Relaxed structures from a DFT study of Zr on Si's site paired with one Si vacancy in Zr2Si (I4/mcm)

They can include metastable forms and reference structures, such as a clean host or a free molecule. Learned potentials proposed many of the starting structures, and made any amorphous part.

A periodic cell (Si30Zr65), relaxed in r2SCAN:
95
Lattice="0 13.2574 0 -13.2574 0 0 -6.6287 6.6287 10.5964" pbc="T T T"
Zr -4.364 1.064 0.016
Zr -7.692 2.266 0.016
Zr -5.566 10.994 0.016
Zr -8.894 12.195 0.016
Si -9.971 3.347 1.3
Si -3.283 3.343 1.3
Si -13.258 6.63 1.324
Si -6.629 6.63 1.32
Si -9.975 9.916 1.3
Si -3.287 9.912 1.3
Si -13.258 13.259 1.321
Zr -6.629 13.259 1.98
Zr -12.217 2.275 2.646
Zr -7.696 4.375 2.643
Zr -4.355 5.589 2.646
Zr -8.903 7.67 2.646
Zr -5.562 8.884 2.643
Zr -14.299 10.984 2.646
Zr -11.004 12.191 2.643
Zr -2.255 14.326 2.643
Zr -5.53 2.437 2.671
Zr -14.294 4.37 2.651
Zr -10.998 5.593 2.651
Zr -2.261 7.667 2.651
Zr -12.221 8.89 2.651
Zr -7.728 10.823 2.671
Zr -4.193 12.159 2.671
Zr -9.065 14.357 2.671
Si -9.961 3.346 3.998
Si -3.285 3.333 3.998
Si -13.258 6.63 3.987
Si -6.629 6.63 3.973
Si -9.974 9.927 3.998
Si -3.297 9.914 3.998
Si -13.258 13.258 3.973
Zr -12.218 4.368 5.311
Zr -5.59 4.355 5.293
Zr -15.519 5.59 5.311
Zr -8.899 5.592 5.3
Zr -10.997 7.67 5.311
Zr -4.359 7.667 5.3
Zr -14.298 8.891 5.311
Zr -7.668 8.904 5.293
Zr -12.22 10.989 5.3
Zr -5.586 11.035 5.26
Zr -15.532 12.219 5.293
Zr -8.852 12.215 5.26
Zr -10.983 14.298 5.293
Zr -4.406 14.302 5.261
Zr -14.295 15.528 5.3
Zr -7.673 15.482 5.261
Si -13.258 6.63 6.635
Si -6.629 6.63 6.626
Si -16.579 9.946 6.61
Si -9.942 9.951 6.61
Si -13.258 13.259 6.626
Si -16.574 16.566 6.61
Si -9.937 16.571 6.61
Si -6.629 13.258 6.661
Zr -5.584 8.905 7.934
Zr -7.673 10.985 7.939
Zr -17.613 12.214 7.939
Zr -10.983 12.214 7.934
Zr -15.533 14.303 7.934
Zr -8.903 14.303 7.939
Zr -5.585 15.532 7.939
Zr -7.674 17.612 7.934
Zr -17.612 5.581 7.951
Zr -10.988 5.585 7.952
Zr -15.528 7.674 7.952
Zr -8.903 7.678 7.951
Zr -12.213 8.899 7.952
Zr -14.306 10.984 7.951
Zr -12.209 15.533 7.951
Zr -14.302 17.618 7.952
Si -6.629 13.258 9.231
Si -13.258 6.63 9.346
Si -6.629 6.63 9.259
Si -16.579 9.947 9.271
Si -9.941 9.951 9.271
Si -13.258 13.258 9.259
Si -16.575 16.566 9.27
Si -9.937 16.57 9.271
Zr -17.631 7.682 10.588
Zr -7.669 8.899 10.587
Zr -18.853 11 10.585
Zr -12.206 11.003 10.588
Zr -15.528 12.219 10.587
Zr -8.888 12.225 10.585
Zr -17.628 14.292 10.585
Zr -10.988 14.298 10.587
Zr -14.31 15.514 10.588
Zr -7.663 15.517 10.585
Zr -18.847 17.618 10.587
Zr -8.885 18.835 10.588

A periodic cell (Si30Zr65), relaxed in r2SCAN:
95
Lattice="0 13.2574 0 -13.2574 0 0 -6.6287 6.6287 10.5964" pbc="T T T"
Zr -5.594 4.352 0.009
Zr -2.263 5.586 0.003
Zr -10.975 7.645 0.002
Zr -4.366 7.674 0.004
Zr -7.683 8.887 0.001
Zr -1.038 8.89 0.008
Zr -2.253 12.21 0.006
Si -3.299 3.323 1.322
Si -13.241 6.612 1.324
Si -6.646 6.61 1.323
Si -9.952 9.927 1.325
Si -3.309 9.937 1.323
Si -13.24 13.274 1.325
Zr -6.716 13.344 1.324
Zr -14.274 4.346 2.645
Zr -4.362 5.578 2.649
Zr -8.909 7.656 2.649
Zr -2.262 7.666 2.639
Zr -12.215 8.89 2.644
Zr -5.582 8.881 2.641
Zr -14.303 10.994 2.643
Zr -10.981 12.222 2.638
Zr -2.259 14.312 2.647
Zr -12.167 2.271 2.676
Zr -5.54 2.334 2.731
Zr -7.71 4.36 2.671
Zr -10.985 5.55 2.668
Zr -7.702 10.951 2.704
Zr -4.347 12.184 2.695
Zr -8.978 14.389 2.763
Si -3.286 3.322 3.989
Si -13.252 6.623 3.964
Si -6.635 6.621 3.968
Si -9.96 9.94 3.98
Si -3.314 9.928 3.97
Si -13.25 13.261 3.966
Si -6.631 13.262 4.04
Si -9.948 3.342 4.056
Zr -12.222 4.367 5.309
Zr -5.577 4.363 5.293
Zr -15.519 5.586 5.288
Zr -8.894 5.598 5.317
Zr -10.996 7.67 5.286
Zr -4.361 7.666 5.284
Zr -14.3 8.894 5.275
Zr -7.683 8.891 5.294
Zr -12.216 10.991 5.296
Zr -5.588 10.967 5.308
Zr -15.526 12.208 5.282
Zr -8.915 12.216 5.313
Zr -10.994 14.305 5.317
Zr -4.343 14.305 5.316
Zr -14.291 15.52 5.294
Zr -7.669 15.544 5.334
Si -13.257 6.633 6.611
Si -6.627 6.626 6.622
Si -16.578 9.941 6.621
Si -9.945 9.945 6.622
Si -13.258 13.257 6.622
Si -6.633 13.256 6.633
Si -16.567 16.566 6.622
Si -9.942 16.577 6.622
Zr -10.967 5.587 7.936
Zr -15.545 7.669 7.909
Zr -12.216 8.915 7.931
Zr -5.599 8.893 7.927
Zr -14.306 10.994 7.927
Zr -17.625 12.221 7.934
Zr -10.992 12.215 7.947
Zr -14.306 17.599 7.928
Zr -17.622 5.576 7.95
Zr -8.892 7.682 7.95
Zr -7.67 10.995 7.958
Zr -15.52 14.29 7.95
Zr -8.895 14.299 7.969
Zr -12.208 15.525 7.962
Zr -5.587 15.518 7.955
Zr -7.667 17.618 7.96
Si -13.263 6.63 9.204
Si -16.6 9.947 9.188
Si -6.621 6.634 9.275
Si -9.94 9.959 9.264
Si -13.261 13.249 9.278
Si -6.624 13.251 9.28
Si -16.58 16.542 9.255
Si -9.929 16.57 9.274
Zr -10.952 7.702 10.54
Zr -14.389 8.977 10.481
Zr -12.185 17.604 10.549
Zr -15.592 18.797 10.513
Zr -17.618 7.709 10.573
Zr -7.657 8.908 10.594
Zr -18.808 10.984 10.575
Zr -15.529 12.166 10.568
Zr -18.836 17.619 10.595

A periodic cell (Si30Zr65), relaxed in r2SCAN:
95
Lattice="0 13.2574 0 -13.2574 0 0 -6.6287 6.6287 10.5964" pbc="T T T"
Zr -1.048 2.264 0.002
Zr -5.578 4.372 0.007
Zr -2.265 5.587 0.003
Zr -10.992 7.667 0.007
Zr -4.358 7.677 0.009
Zr -7.682 8.891 0.001
Zr -1.038 8.898 0.013
Zr -12.204 10.992 0.001
Zr -2.263 12.205 0.012
Si -9.955 3.335 1.267
Si -3.305 3.324 1.327
Si -13.253 6.624 1.328
Si -6.632 6.628 1.325
Si -9.953 9.933 1.329
Si -3.304 9.934 1.337
Si -13.252 13.26 1.33
Zr -6.671 13.275 1.334
Zr -12.182 2.271 2.627
Zr -14.281 4.348 2.645
Zr -7.709 4.378 2.625
Zr -10.986 5.558 2.621
Zr -8.907 7.664 2.648
Zr -12.215 8.892 2.648
Zr -10.974 12.232 2.647
Zr -2.259 14.31 2.646
Zr -5.568 2.33 2.714
Zr -4.364 5.579 2.651
Zr -2.261 7.666 2.652
Zr -5.578 8.884 2.653
Zr -7.711 10.949 2.716
Zr -14.303 10.993 2.655
Zr -4.333 12.178 2.715
Zr -8.966 14.431 2.747
Si -3.294 3.318 3.985
Si -13.241 6.611 3.97
Si -6.642 6.616 3.974
Si -9.963 9.94 3.985
Si -3.31 9.924 3.986
Si -13.244 13.27 3.97
Si -6.644 13.278 4.052
Zr -12.173 4.357 5.304
Zr -5.588 4.352 5.298
Zr -15.517 5.584 5.288
Zr -8.895 5.552 5.316
Zr -10.976 7.652 5.288
Zr -4.365 7.664 5.294
Zr -14.296 8.887 5.285
Zr -7.682 8.892 5.295
Zr -12.217 10.993 5.298
Zr -5.585 10.975 5.313
Zr -15.521 12.209 5.29
Zr -8.93 12.228 5.317
Zr -10.996 14.333 5.327
Zr -4.343 14.304 5.316
Zr -14.278 15.537 5.296
Zr -7.696 15.551 5.353
Si -13.25 6.622 6.602
Si -6.633 6.624 6.615
Si -16.573 9.94 6.612
Si -9.946 9.944 6.619
Si -13.257 13.26 6.618
Si -6.631 13.261 6.628
Si -16.567 16.57 6.619
Si -9.935 16.567 6.674
Zr -17.619 5.576 7.945
Zr -10.968 5.587 7.93
Zr -15.541 7.672 7.918
Zr -8.892 7.678 7.939
Zr -12.211 8.914 7.92
Zr -5.592 8.897 7.933
Zr -14.309 10.99 7.935
Zr -7.674 10.996 7.949
Zr -17.62 12.217 7.94
Zr -10.993 12.22 7.938
Zr -15.522 14.298 7.941
Zr -5.586 15.518 7.947
Zr -14.298 17.602 7.918
Zr -8.891 14.29 7.969
Zr -12.21 15.523 7.956
Zr -7.66 17.62 7.954
Si -13.255 6.623 9.204
Si -9.923 16.568 9.245
Si -6.629 6.63 9.271
Si -16.593 9.949 9.263
Si -9.939 9.962 9.255
Si -13.254 13.259 9.27
Si -6.626 13.259 9.275
Si -16.574 16.552 9.253
Zr -10.95 7.714 10.529
Zr -14.336 8.946 10.512
Zr -12.169 17.578 10.543
Zr -15.578 18.799 10.528
Zr -17.627 7.679 10.587
Zr -18.853 10.993 10.581
Zr -15.523 12.217 10.577

A periodic cell (Si30Zr65), relaxed in r2SCAN:
95
Lattice="0 13.2574 0 -13.2574 0 0 -6.6287 6.6287 10.5964" pbc="T T T"
Zr -4.367 1.054 0.02
Zr -7.75 2.266 0.001
Zr -5.578 4.386 0.003
Zr -5.556 10.983 0.003
Si -3.211 3.376 1.232
Si -13.242 6.609 1.315
Si -6.601 6.707 1.258
Si -10.005 9.877 1.256
Si -3.281 9.919 1.295
Si -13.284 13.258 1.282
Zr -6.712 13.208 2.126
Zr -5.26 2.449 2.643
Zr -14.257 4.36 2.645
Zr -7.726 4.703 2.639
Zr -4.343 5.614 2.642
Zr -8.911 7.684 2.643
Zr -2.251 7.668 2.641
Zr -12.23 8.863 2.646
Zr -5.558 8.929 2.632
Zr -14.307 10.982 2.639
Zr -11.177 12.019 2.647
Zr -4.162 12.191 2.645
Zr -2.235 14.344 2.639
Si -7.722 2.246 2.67
Zr -12.246 2.252 2.671
Zr -10.999 5.556 2.673
Zr -7.799 10.793 2.663
Zr -9.542 13.922 2.655
Si -9.913 3.276 3.96
Si -13.253 6.62 3.983
Si -6.596 6.711 4.018
Si -10 9.887 4.035
Si -3.296 9.925 3.981
Si -13.291 13.252 3.998
Si -3.215 3.367 4.054
Zr -5.583 11.043 5.233
Zr -12.213 4.367 5.317
Zr -5.573 4.378 5.273
Zr -15.505 5.606 5.322
Zr -8.891 5.582 5.303
Zr -11.007 7.645 5.315
Zr -4.344 7.687 5.294
Zr -14.311 8.877 5.305
Zr -7.678 8.923 5.303
Zr -12.254 10.961 5.329
Zr -15.545 12.215 5.295
Zr -8.891 12.18 5.285
Zr -11.027 14.279 5.344
Zr -4.396 14.314 5.266
Zr -7.681 15.448 5.306
Zr -14.272 15.524 5.306
Si -13.257 6.625 6.647
Si -6.628 6.64 6.614
Si -16.58 9.946 6.629
Si -9.966 9.929 6.623
Si -13.275 13.247 6.635
Si -6.633 13.238 6.635
Si -16.563 16.572 6.608
Si -9.936 16.558 6.584
Zr -15.525 7.664 7.948
Zr -8.908 7.674 7.947
Zr -5.59 8.9 7.924
Zr -7.676 10.98 7.933
Zr -17.615 12.213 7.922
Zr -10.993 12.204 7.932
Zr -15.532 14.3 7.937
Zr -8.902 14.293 7.935
Zr -12.206 15.535 7.95
Zr -5.586 15.52 7.92
Zr -7.676 17.605 7.923
Zr -17.624 5.579 7.955
Zr -10.991 5.576 7.952
Zr -12.229 8.885 7.98
Zr -14.306 10.985 7.953
Zr -14.306 17.618 7.954
Si -6.647 6.618 9.246
Si -16.583 9.941 9.234
Si -6.622 13.244 9.222
Si -9.935 9.95 9.273
Si -13.252 13.274 9.263
Si -16.594 16.548 9.256
Si -9.932 16.567 9.256
Si -13.278 6.619 9.385
Zr -17.667 7.676 10.511
Zr -15.519 12.205 10.545
Zr -7.633 8.909 10.567
Zr -18.81 10.992 10.565
Zr -8.87 12.236 10.567
Zr -17.624 14.258 10.568
Zr -10.972 14.314 10.577
Zr -14.315 15.539 10.57
Zr -7.669 15.497 10.576
Zr -18.878 17.592 10.552
Zr -15.571 18.79 10.586
Zr -8.897 18.832 10.57
